Relaxed structures: amorphous SiO2/HfO2 with an oxide layer of 50% Na and 50% W

Each slab has the added oxide between SiO2 below and HfO2 above. Learned potentials melted, quenched and relaxed it. DFT then relaxed only its middle, for up to 12 steps.

A slab (Hf24Na4O110Si24W4), relaxed in r2SCAN:
166
Lattice="10.5 0 0 0 10.5 0 0 0 29" pbc="T T F"
O 1.002 2.716 5.091
O 2.278 7.878 5.112
O 2.104 0.169 5.153
O 9.487 4.816 5.208
O 1.642 5.239 5.219
O 3.65 2.209 5.356
O 10.461 9.365 5.415
Si 0.465 4.179 5.633
Si 2.14 1.703 5.705
Si 1.547 9.244 5.694
O 4.192 6.049 5.798
Si 2.596 6.413 5.817
O 9.032 7.354 5.798
O 7.857 9.764 5.761
O 6.905 5.936 5.856
O 5.622 3.816 5.955
O 6.033 1.217 6.127
Si 8.516 5.862 6.069
Si 9.152 8.893 6.227
Si 4.952 2.414 6.303
Si 5.515 5.344 6.47
Si 6.982 0.121 6.83
O 0.287 3.91 7.223
O 2.01 1.713 7.341
O 1.738 9.137 7.298
O 2.138 6.531 7.372
O 8.753 5.523 7.633
O 6.092 9.52 7.66
O 8.085 0.843 7.813
O 4.447 2.524 7.854
O 9.304 9.105 7.862
O 5.449 5.414 8.106
O 3.814 0.083 8.221
Si 2.284 7.912 8.195
Si 9.769 4.477 8.323
Si 3.244 1.565 8.384
O 3.886 8.082 8.443
Si 4.805 9.402 8.63
Si 8.753 10.223 8.926
O 8.975 3.407 9.24
O 0.127 5.413 9.339
O 1.489 7.938 9.568
Si 5.548 5.267 9.688
O 9.947 0.374 9.818
O 2.926 1.887 9.914
O 7.754 9.479 10.063
O 5.199 9.674 10.148
O 4.306 4.365 10.188
O 5.276 6.761 10.248
O 6.979 4.756 10.306
Si 8.287 3.841 10.65
Si 0.355 5.437 10.926
O 1.829 4.833 11.147
Si 6.455 9.478 11.113
Si 1.512 8.087 11.169
Si 0.092 0.382 11.339
O 7.84 2.541 11.465
Si 3.37 4.528 11.505
O 9.445 4.722 11.493
O 1.132 1.578 11.646
Si 2.805 1.655 11.553
O 0.454 6.905 11.633
Si 4.565 7.231 11.626
O 3.086 7.925 11.611
O 0.837 9.466 11.619
O 6.747 0.187 12.136
O 5.808 8.255 12.117
O 3.546 0.483 12.239
O 3.325 3.11 12.261
O 4.184 5.755 12.337
O 9.365 0.591 12.383
Si 7.903 1.286 12.513
Na 8.47 6.458 12.988
Na 4.824 10.421 13.902
O 7.62 1.763 13.99
O 9.124 8.271 14.041
O 1.934 5.451 14.081
Na 4.736 4.542 14.246
O 7.066 5.359 14.34
Na 0.015 1.731 15.007
O 0.553 9.937 15.289
W 10.055 8.513 15.495
O 5.857 3.458 15.84
W 1.848 5.284 15.792
Hf 7.137 1.744 15.946
O 5.708 0.341 16.013
O 0.55 3.991 15.99
O 0.461 6.951 15.982
W 7.351 5.066 16.07
O 8.431 3.611 16.233
O 3.271 4.218 16.157
O 3.008 6.863 16.305
O 5.635 6.652 16.362
O 8.876 0.958 16.546
O 8.533 6.276 16.598
O 9.018 8.842 16.927
W 4.363 7.283 17.46
O 3.471 9.073 17.488
Hf 4.755 3.557 17.61
O 3.698 1.787 17.656
O 0.978 1.748 17.774
O 6.562 4.801 17.838
Hf 4.869 0.107 17.89
O 6.266 1.933 17.929
O 1.289 5.419 17.895
Hf 10.029 0.207 18.038
Hf 10.435 3.566 18.008
O 5.812 8.664 17.987
O 0.666 8.866 18.072
O 4.197 5.515 18.177
Hf 10.228 6.952 18.193
O 9.188 2.253 18.85
O 9.337 5.051 18.81
Hf 2.351 1.825 19.333
O 3.422 7.332 19.311
O 8.601 7.36 19.258
O 8.513 10.322 19.266
O 3.536 3.557 19.439
Hf 7.186 8.757 19.45
Hf 2.21 8.986 19.371
O 3.435 0.095 19.535
Hf 7.439 1.725 19.523
Hf 2.539 5.372 19.51
Hf 7.473 5.435 19.501
O 6.081 0.087 19.835
O 1.029 3.593 19.799
O 0.885 0.18 19.89
O 0.932 7.011 19.901
O 6.577 3.581 20.002
O 6.207 6.975 19.976
O 2.133 1.828 21.571
O 7.38 1.824 21.559
O 2.136 5.326 21.578
O 7.383 5.331 21.561
O 2.133 8.821 21.571
O 7.381 8.823 21.566
O 4.853 1.816 21.759
O 10.108 1.826 21.761
O 4.858 5.319 21.768
O 10.109 5.323 21.765
O 4.856 8.817 21.765
O 10.108 8.824 21.759
Hf 5.97 0.069 22.048
Hf 5.969 3.568 22.043
Hf 0.724 0.074 22.05
Hf 0.726 3.575 22.059
Hf 0.727 7.074 22.056
Hf 5.975 7.069 22.053
Hf 8.636 1.823 23.145
Hf 8.636 5.323 23.148
Hf 8.639 8.823 23.148
Hf 3.389 1.816 23.156
Hf 3.392 5.316 23.161
Hf 3.389 8.815 23.156
O 2.097 0.073 23.522
O 7.345 0.079 23.517
O 2.097 3.568 23.534
O 7.344 3.576 23.51
O 2.097 7.075 23.533
O 7.346 7.074 23.527
O 4.54 0.066 23.581
O 9.786 0.073 23.573
O 4.54 3.563 23.578
O 9.784 3.572 23.58
O 4.54 7.065 23.583
O 9.786 7.075 23.574

A slab (Hf24Na4O110Si24W4), relaxed in r2SCAN:
166
Lattice="10.5 0 0 0 10.5 0 0 0 30" pbc="T T F"
O 3.56 4.599 5.446
O 1.228 3.155 5.649
O 6.222 5.467 5.7
O 5.62 2.829 5.773
O 1.014 5.761 5.799
O 0.452 0.403 6.044
Si 5.069 4.354 6.093
Si 2.032 4.522 6.098
O 8.871 6.285 6.114
O 6.392 0.08 6.157
O 6.923 8.059 6.222
O 0.21 8.219 6.304
Si 7.275 6.494 6.455
Si 0.953 1.858 6.61
Si 10.4 6.647 6.6
Si 6.131 1.59 6.725
Si 7.186 9.444 7.036
Si 10.399 9.663 6.977
O 8.786 9.761 7.147
O 2.431 1.623 7.22
O 7.603 1.926 7.284
O 10.278 2.245 7.664
O 4.848 4.446 7.7
O 2.263 4.556 7.71
O 5.017 1.381 7.878
O 8.531 4.134 8.04
O 7.056 6.276 8.047
Si 8.781 2.547 8.171
O 0.083 6.417 8.211
Si 3.51 1.493 8.412
O 0.661 9.747 8.422
O 6.623 9.384 8.571
Si 3.548 4.322 8.669
Si 7.683 5.137 8.978
O 3.064 0.186 9.221
O 3.448 2.837 9.316
Si 10.361 5.591 9.55
O 8.614 2.137 9.704
Si 1.555 10.245 9.682
O 6.585 4.453 9.897
O 3.683 5.362 9.864
O 8.833 5.754 9.976
Si 6.545 9.402 10.202
O 0.814 1.032 10.322
O 0.882 4.716 10.257
O 7.015 0.361 10.779
O 7.425 8.156 10.806
O 1.647 9.085 10.816
O 5.037 9.125 10.763
Si 7.999 1.615 11.112
Si 6.556 4.341 11.52
Si 3.798 5.301 11.481
O 7.269 2.905 11.833
O 4.068 6.835 11.841
Si 0.346 1.361 11.852
O 9.242 1.078 11.995
O 5.007 4.308 11.959
O 0.554 2.921 12.132
Si 4.586 8.32 12.111
O 2.532 4.749 12.239
O 7.119 5.744 12.151
Si 7.34 7.378 12.258
O 0.013 5.763 12.47
Si 1.736 9.268 12.456
Si 0.992 4.439 12.551
O 1.198 0.292 12.765
O 3.345 9.11 12.833
O 8.719 7.626 13.026
O 6 8.095 12.966
O 0.812 8.176 13.185
Si 10.178 7.017 13.497
O 1.053 4.226 14.193
O 8.609 3.98 14.47
Na 6.421 4.333 14.894
O 10.091 6.537 15.011
W 10.119 3.936 15.325
O 5.798 2.34 15.59
Na 5.363 8.968 15.617
O 10.396 2.29 15.788
O 2.465 6.583 15.766
O 5.316 6.599 15.819
O 7.888 7.4 16.417
O 6.803 0.041 16.892
Na 1.82 1.812 16.921
O 10.188 4.82 16.927
O 0.657 8.431 16.885
O 7.152 4.855 17.011
O 3.968 0.998 17.143
W 5.695 1.458 17.08
W 6.449 6.547 17.139
Hf 9.789 6.969 17.086
O 3.541 8.903 17.05
W 2.348 7.513 17.206
O 6.109 8.057 18.264
O 5.997 2.741 18.394
O 0.878 6.432 18.416
O 3.254 6.551 18.472
O 9.102 8.421 18.647
O 1.8 3.411 18.667
Na 3.81 4.44 18.728
O 1.835 0.626 18.843
O 9.011 3.243 18.844
O 5.729 5.665 18.798
O 8.837 5.87 18.808
O 9.02 0.434 18.874
O 5.528 0.256 19.033
Hf 3.579 9.955 18.974
Hf 0.178 4.42 19.093
O 1.974 8.669 19.088
Hf 7.354 9.697 19.058
Hf 7.345 4.37 19.163
Hf 0.215 9.706 19.283
O 4.099 8.441 20.249
Hf 2.055 2.059 20.337
O 3.887 2.949 20.34
Hf 2.053 7.003 20.301
Hf 5.448 7.032 20.348
Hf 5.482 1.804 20.44
Hf 9.011 1.836 20.39
Hf 8.97 7.138 20.417
O 7.262 8.257 20.52
O 0.239 3.005 20.647
O 7.187 2.966 20.635
O 0.177 8.25 20.69
O 7.326 0.421 20.795
O 0.197 0.47 20.85
O 3.646 0.512 20.789
O 0.359 5.68 20.77
O 7.318 5.669 20.834
O 3.744 5.87 20.872
O 2.008 1.622 22.487
O 5.511 1.626 22.484
O 9.002 1.629 22.488
O 2.024 6.871 22.48
O 5.517 6.875 22.48
O 9.01 6.876 22.487
O 2.016 4.344 22.68
O 5.516 4.346 22.682
O 9.016 4.35 22.69
O 2.013 9.596 22.676
O 5.517 9.599 22.675
O 9.015 9.598 22.678
Hf 0.264 0.212 22.969
Hf 3.764 0.213 22.965
Hf 7.264 0.218 22.967
Hf 0.269 5.46 22.97
Hf 3.768 5.462 22.966
Hf 7.265 5.465 22.972
Hf 2.014 2.876 24.072
Hf 5.513 2.876 24.072
Hf 9.012 2.877 24.077
Hf 2.018 8.124 24.065
Hf 5.517 8.127 24.064
Hf 9.016 8.129 24.07
O 0.258 1.58 24.443
O 3.763 1.582 24.439
O 7.257 1.584 24.445
O 0.273 6.83 24.436
O 3.772 6.833 24.438
O 7.262 6.835 24.444
O 0.268 4.022 24.502
O 3.762 4.026 24.498
O 7.263 4.027 24.502
O 0.266 9.271 24.495
O 3.765 9.275 24.49
O 7.268 9.278 24.492

A slab (Hf24Na4O110Si24W4), relaxed in r2SCAN:
166
Lattice="10.5 0 0 0 10.5 0 0 0 29" pbc="T T F"
O 8.038 7.598 5.034
O 1.297 8.131 5.119
O 9.515 9.741 5.056
O 1.614 5.299 5.236
O 1.598 0.231 5.284
O 8.597 4.931 5.419
O 2.584 2.646 5.533
O 6.602 9.758 5.513
Si 0.568 9.525 5.617
Si 8.099 9.102 5.663
O 4.185 0.449 5.994
O 0.085 3.268 6.031
Si 1.607 3.85 6.041
Si 8.619 6.443 5.997
Si 1.216 6.733 5.96
Si 2.69 1.112 6.116
O 10.165 6.702 6.399
Si 9.147 3.828 6.495
O 7.977 2.748 6.661
Si 5.559 10.349 6.652
O 0.426 9.484 7.243
O 2.138 6.81 7.295
O 8.351 9.051 7.275
O 6.371 1.012 7.399
O 7.773 6.522 7.37
O 2.039 4.202 7.56
O 2.243 1.185 7.686
O 9.152 0.88 7.861
Si 7.746 1.691 7.856
O 5.19 9.317 7.884
O 9.245 4.48 8.003
Si 9.56 9.828 8.031
Si 2.451 5.575 8.307
O 6.657 4.666 8.63
Si 8.066 5.465 8.551
O 4.051 5.562 8.553
Si 2.137 1.419 9.306
O 7.526 2.193 9.365
Si 5.234 4.793 9.401
Si 5.526 9.028 9.444
O 4.73 3.287 9.648
O 1.547 5.803 9.617
O 9.606 9.389 9.613
O 0.794 0.657 9.845
O 8.707 6.182 9.795
O 6.338 7.671 9.828
O 6.577 10.199 9.909
O 3.588 1.044 9.963
O 1.792 2.895 9.995
Na 9.823 3.135 10.053
O 4.12 8.902 10.239
Si 7.178 1.057 10.503
Si 10.089 10.48 10.737
Si 4.49 2.16 10.779
O 5.549 5.455 10.846
O 8.702 0.845 11.077
Si 1.442 6.113 11.213
Si 6.239 6.873 11.269
O 5.948 1.686 11.368
Si 8.974 5.896 11.386
Si 2.008 3.15 11.639
O 10.451 6.617 11.649
O 2.54 7.218 11.589
O 8.977 4.355 11.673
Si 3.739 8.336 11.742
O 1.736 4.694 11.938
O 3.541 2.725 11.957
O 7.676 6.721 12.011
O 5.19 7.646 12.23
O 0.195 10.22 12.22
O 0.949 2.217 12.404
O 3.334 9.375 12.829
Si 0.398 0.988 13.339
Na 8.065 3.214 13.289
Na 1.409 8.721 13.717
O 9.461 1.377 13.936
O 3.752 5.452 14.047
O 6.342 0.607 14.132
O 5.278 3.121 14.087
Na 5.066 9.242 14.133
O 1.362 0.569 14.543
O 6.583 5.284 14.754
W 5.592 1.718 15.233
O 9.566 3.954 15.193
W 4.884 4.812 15.16
O 3.95 0.965 15.363
O 10.496 8.661 15.515
O 1.989 3.504 15.573
O 7.403 2.631 15.709
Hf 8.99 1.41 15.899
O 8.103 10.109 15.885
O 0.566 5.974 16.012
Hf 7.976 4.707 16.244
Hf 2.152 1.385 16.302
O 8.61 6.612 16.32
W 0.55 4.182 16.404
O 4.902 3.345 16.47
O 4.702 5.972 16.584
O 0.245 2.085 16.691
W 10.133 7.58 16.79
O 5.912 0.963 17.13
Hf 7.26 9.879 17.589
O 2.182 0.052 17.703
O 9.341 4.197 17.663
O 1.073 7.633 17.93
O 8.529 0.963 17.954
O 1.33 4.512 18.02
O 6.875 4.664 17.99
O 9.09 8.597 18.022
O 3.058 2.459 18.082
O 6.594 7.911 18.124
Hf 5.124 2.575 18.421
Hf 5.39 6.231 18.48
O 3.955 7.443 19.044
O 4.421 4.458 19.181
Hf 2.624 0.899 19.503
O 4.558 1.04 19.54
Hf 8.374 4.509 19.52
Hf 2.46 4.259 19.594
O 9.28 6.259 19.573
Hf 2.166 7.84 19.57
Hf 8.011 7.758 19.669
O 7.496 9.81 19.838
Hf 8.375 1.361 19.864
O 6.818 2.626 19.903
O 9.466 2.913 20.032
O 6.716 6.182 20.148
O 1.663 2.563 20.229
O 1.645 6.045 20.221
O 1.609 9.676 20.199
O 2.742 0.904 21.819
O 7.993 0.904 21.823
O 2.74 4.404 21.821
O 7.992 4.403 21.825
O 2.743 7.904 21.817
O 7.994 7.902 21.823
O 0.214 0.904 22.011
O 5.465 0.904 22.015
O 0.212 4.404 22.015
O 5.463 4.402 22.015
O 0.214 7.904 22.014
O 5.467 7.903 22.014
Hf 1.328 2.655 22.302
Hf 6.58 2.654 22.307
Hf 1.328 6.155 22.301
Hf 6.579 6.152 22.305
Hf 1.33 9.654 22.3
Hf 6.581 9.653 22.305
Hf 3.993 0.902 23.404
Hf 9.245 0.902 23.406
Hf 3.991 4.401 23.405
Hf 9.243 4.403 23.409
Hf 3.993 7.902 23.402
Hf 9.243 7.903 23.407
O 2.697 2.655 23.777
O 5.139 2.653 23.832
O 7.949 2.655 23.782
O 10.391 2.652 23.828
O 2.696 6.158 23.776
O 5.138 6.151 23.827
O 7.947 6.155 23.781
O 10.39 6.154 23.83
O 2.698 9.657 23.774
O 5.139 9.652 23.827
O 7.948 9.656 23.78
O 10.391 9.654 23.827

A slab (Hf24Na4O110Si24W4), relaxed in r2SCAN:
166
Lattice="10.5 0 0 0 10.5 0 0 0 30" pbc="T T F"
O 6.117 7.909 5.534
O 3.55 8.438 5.472
O 8.722 7.001 5.705
O 0.806 8.001 5.667
O 2.307 5.9 5.913
O 5.354 0.035 6.131
Si 2.321 7.546 6.094
O 6.654 5.325 6.174
Si 4.986 8.916 6.159
Si 7.18 6.887 6.264
O 6.625 2.439 6.536
Si 10.06 7.42 6.571
O 7.717 10.283 7
Si 6.469 0.862 7.056
O 0.992 3.598 7.107
Si 6.401 3.985 7.117
Si 1.484 5.181 7.162
O 0.138 6.085 7.331
O 9.618 8.591 7.622
O 4.889 4.062 7.686
O 7.299 7.582 7.75
O 2.421 7.739 7.709
O 4.834 8.659 7.765
Si 8.091 9.01 7.987
O 7.447 4.266 8.316
Si 1.266 2.675 8.442
O 2.571 5.163 8.388
O 0.709 1.144 8.555
O 2.889 2.609 8.633
Si 3.432 8.661 8.559
O 2.777 10.134 8.552
O 6.251 1.048 8.681
Si 3.678 4.028 8.753
Si 1.469 0.017 9.455
O 7.742 9.485 9.48
O 0.698 3.482 9.757
Si 7.697 4.906 9.757
Si 6.89 0.271 10.008
O 3.671 8.092 10.006
O 0.651 9.195 9.993
O 8.855 5.977 10.112
O 6.332 5.659 10.198
O 4.145 4.311 10.257
O 8.284 3.594 10.529
O 1.756 0.8 10.867
O 8.05 1.072 10.85
O 5.738 10.403 11.029
Si 5.099 5.248 11.17
Si 0.78 3.629 11.354
Si 0.511 8.572 11.527
Si 8.524 2.408 11.56
Si 3.48 7.877 11.59
Si 9.315 6.008 11.692
O 10.273 2.206 11.846
O 4.277 6.479 11.835
O 0.046 4.941 11.856
O 9.819 7.541 11.86
O 1.878 7.788 11.882
O 2.207 3.41 12.047
Si 0.89 0.86 12.236
O 4.057 1.394 12.278
O 5.777 4.327 12.291
O 3.982 9.156 12.395
Si 4.947 0.003 12.484
O 0.217 9.92 12.463
O 8.125 5.532 12.704
O 7.907 2.888 12.932
Si 3.058 2.384 13.051
Si 7.108 4.301 13.248
O 1.758 1.405 13.467
O 5.725 10.49 13.827
O 3.838 3.142 14.235
O 6.578 4.295 14.724
O 0.603 5.769 14.731
O 4.797 6.195 14.854
Na 6.043 8.513 15.051
O 8.21 9.544 15.178
O 8.178 1.913 15.434
W 4.536 4.595 15.425
Na 4.879 1.134 15.591
Na 10.399 8.883 15.85
O 2.878 4.801 16.113
O 3.344 9.959 16.065
W 8.096 0.409 16.29
O 2.414 7.332 16.3
W 1.092 5.735 16.379
Na 8.066 3.861 16.773
O 5.348 4.103 16.93
O 0.258 4.263 17.009
O 9.699 0.292 17.146
O 6.447 0.374 17.078
O 0.027 7.058 17.059
O 4.998 7.803 17.082
W 3.362 8.613 17.163
O 1.934 8.778 18.5
O 4.258 9.425 18.75
O 4.305 2.155 18.799
O 9.448 2.362 18.8
O 1.601 5.696 18.777
O 1.473 2.187 18.905
O 6.794 2.327 18.868
O 4.31 5.721 18.889
O 6.806 5.707 18.855
O 9.536 5.646 18.96
O 6.844 9.132 19.006
Hf 0.044 0.651 19.096
Hf 5.413 3.966 19.147
O 9.841 9.176 19.072
Hf 5.607 0.542 19.161
Hf 0.219 3.962 19.198
Hf 0.192 7.342 19.197
Hf 5.593 7.381 19.169
Hf 2.899 2.164 20.343
Hf 8.093 2.307 20.416
Hf 2.901 5.717 20.364
Hf 8.118 5.681 20.431
Hf 2.901 9.243 20.407
Hf 8.23 9.174 20.439
O 4.049 7.54 20.537
O 9.215 0.558 20.581
O 3.979 3.92 20.595
O 1.453 0.31 20.693
O 4.043 0.45 20.652
O 9.272 3.949 20.734
O 9.252 7.405 20.692
O 6.729 0.522 20.832
O 1.487 4.004 20.821
O 6.685 3.986 20.839
O 1.5 7.464 20.807
O 6.744 7.394 20.878
O 2.611 2.211 22.518
O 7.86 2.208 22.516
O 2.612 5.7 22.516
O 7.86 5.705 22.515
O 2.614 9.201 22.512
O 7.866 9.203 22.515
O 0.081 2.204 22.707
O 5.331 2.205 22.71
O 0.082 5.702 22.707
O 5.332 5.703 22.712
O 0.086 9.204 22.714
O 5.337 9.202 22.704
Hf 1.198 0.455 22.997
Hf 6.449 0.455 22.992
Hf 1.201 3.954 22.998
Hf 6.45 3.954 22.998
Hf 1.201 7.452 22.994
Hf 6.452 7.453 22.998
Hf 3.863 2.204 24.103
Hf 9.112 2.204 24.101
Hf 3.863 5.702 24.104
Hf 9.114 5.703 24.101
Hf 3.866 9.201 24.096
Hf 9.113 9.202 24.103
O 2.566 0.456 24.467
O 5.008 0.451 24.517
O 7.814 0.457 24.469
O 10.257 0.455 24.526
O 2.567 3.961 24.477
O 5.011 3.95 24.528
O 7.818 3.961 24.474
O 10.261 3.951 24.524
O 2.57 7.454 24.466
O 5.013 7.455 24.524
O 7.82 7.455 24.473
O 10.263 7.451 24.524

A slab (Hf24Na4O110Si24W4), relaxed in r2SCAN:
166
Lattice="10.5 0 0 0 10.5 0 0 0 30" pbc="T T F"
O 10.174 3.996 5.5
O 0.719 6.55 5.567
O 10.313 9.225 5.66
O 7.575 3.194 5.801
O 9.475 1.37 5.891
O 2.319 4.42 5.878
O 6.128 1.006 5.977
Si 0.816 5 6.132
Si 9.132 2.937 6.208
O 4.923 3.544 6.152
Si 0.765 8.012 6.271
O 2.261 8.677 6.331
O 4.152 6.164 6.42
Si 10.264 0.127 6.544
Si 6.217 2.586 6.479
O 5.412 8.695 6.554
O 3.888 0.28 6.731
Si 3.755 4.588 6.651
O 1.303 0.606 6.76
Si 5.433 10.312 6.872
Si 2.505 10.096 7.133
Si 4.936 7.294 7.297
O 0.504 5.069 7.73
O 6.242 6.45 7.744
O 9.269 3.171 7.812
O 0.287 7.834 7.815
O 9.679 10.195 8.007
O 6.409 2.52 8.104
O 3.454 4.271 8.214
O 8.171 8.088 8.165
O 6.099 10.469 8.355
Si 9.75 4.507 8.597
O 4.032 7.667 8.601
Si 9.619 8.668 8.565
O 8.523 5.543 8.723
Si 7.463 6.754 8.737
O 2.544 9.824 8.725
Si 6.594 1.3 9.165
Si 3.412 8.778 9.618
O 8.036 0.8 9.799
Si 2.985 4.413 9.834
O 10.135 4.126 10.113
O 9.768 8.423 10.094
O 2.063 3.106 10.208
O 6.825 7.12 10.153
O 2.028 5.696 10.282
O 4.553 9.589 10.445
O 5.797 1.834 10.45
O 10.4 1.577 10.75
O 4.304 4.489 10.847
O 2.498 8.119 10.764
Si 0.571 3.095 10.974
Si 8.986 0.898 11.134
Si 1.777 6.842 11.451
Si 9.572 8.385 11.67
Si 6.816 7.094 11.753
Si 6.378 1.743 11.967
Si 4.937 9.551 12.024
O 9.339 9.994 11.954
O 8.013 1.809 12.117
O 6.456 5.56 12.137
O 0.371 7.488 12.051
Si 5.185 4.531 12.235
O 8.294 7.564 12.247
O 5.715 8.146 12.302
O 5.937 0.267 12.457
O 0.696 3.272 12.53
Na 2.068 1.282 12.588
O 5.731 3.045 12.666
O 2.341 6.238 12.819
O 3.593 9.763 12.885
O 4.406 4.995 13.556
Si 3.321 6.075 14.098
Na 9.634 3.488 14.243
O 3.881 7.533 14.446
O 1.949 0.581 14.751
Hf 3.345 9.406 14.84
O 4.65 0.589 15.064
O 2.71 5.412 15.443
O 10.089 1.588 15.703
O 1.585 8.66 15.685
O 6.721 2.23 15.966
O 3.081 2.462 16.086
W 1.283 1.513 16.175
W 4.953 1.899 16.241
O 8.827 4.166 16.328
O 4.501 9.01 16.502
O 4.944 3.872 16.574
Na 8.251 0.611 16.807
O 1.085 3.405 17.006
Hf 2.931 4.351 17.056
Hf 7.056 3.959 17.268
O 0.976 6.479 17.263
O 1.391 0.312 17.41
W 1.189 8.184 17.377
O 7.121 8.851 17.585
W 5.476 8.332 17.823
O 4.995 1.213 17.856
O 5.285 6.532 17.914
Hf 9.875 3.945 18.088
O 8.205 2.599 18.3
O 10.215 8.829 18.276
O 8.137 5.219 18.446
O 2.638 8.434 18.383
O 2.997 5.29 18.893
O 5.822 3.84 18.998
O 2.98 2.428 19.06
O 10.432 2.284 19.361
O 4.962 9.054 19.375
O 10.48 5.388 19.465
Hf 4.864 2.159 19.907
Hf 4.965 5.531 19.881
O 6.624 1.25 20.119
Hf 8.439 1.987 20.27
Hf 8.411 5.75 20.338
O 6.586 6.498 20.305
Hf 10.342 9.065 20.311
O 1.417 10.35 20.347
Hf 1.648 2.011 20.411
Hf 3.055 9.047 20.397
Hf 1.729 5.643 20.473
O 1.332 7.727 20.572
Na 6.737 9.452 20.703
O 9.215 0.198 20.864
O 3.925 0.45 20.875
O 8.781 3.843 20.921
O 3.834 7.111 20.852
O 9.199 7.5 20.909
O 4.349 3.87 20.967
O 1.391 3.83 21.067
O 2.655 2.09 22.536
O 7.905 2.092 22.54
O 2.646 5.576 22.539
O 7.896 5.576 22.54
O 2.653 9.08 22.538
O 7.905 9.08 22.538
O 5.18 2.085 22.733
O 10.429 2.082 22.73
O 5.172 5.584 22.739
O 10.423 5.579 22.735
O 5.175 9.081 22.734
O 10.429 9.077 22.727
Hf 4.064 0.335 23.022
Hf 9.316 0.329 23.02
Hf 4.059 3.833 23.025
Hf 9.306 3.829 23.026
Hf 4.059 7.332 23.026
Hf 9.311 7.328 23.023
Hf 1.396 2.081 24.118
Hf 6.647 2.084 24.123
Hf 1.391 5.577 24.122
Hf 6.643 5.582 24.126
Hf 1.395 9.077 24.118
Hf 6.645 9.082 24.12
O 0.248 0.327 24.545
O 2.687 0.333 24.487
O 5.499 0.333 24.548
O 7.939 0.334 24.487
O 2.683 3.83 24.496
O 7.933 3.833 24.501
O 2.683 7.329 24.493
O 7.935 7.33 24.491
O 0.241 3.828 24.552
O 5.492 3.833 24.555
O 0.244 7.33 24.551
O 5.494 7.336 24.556
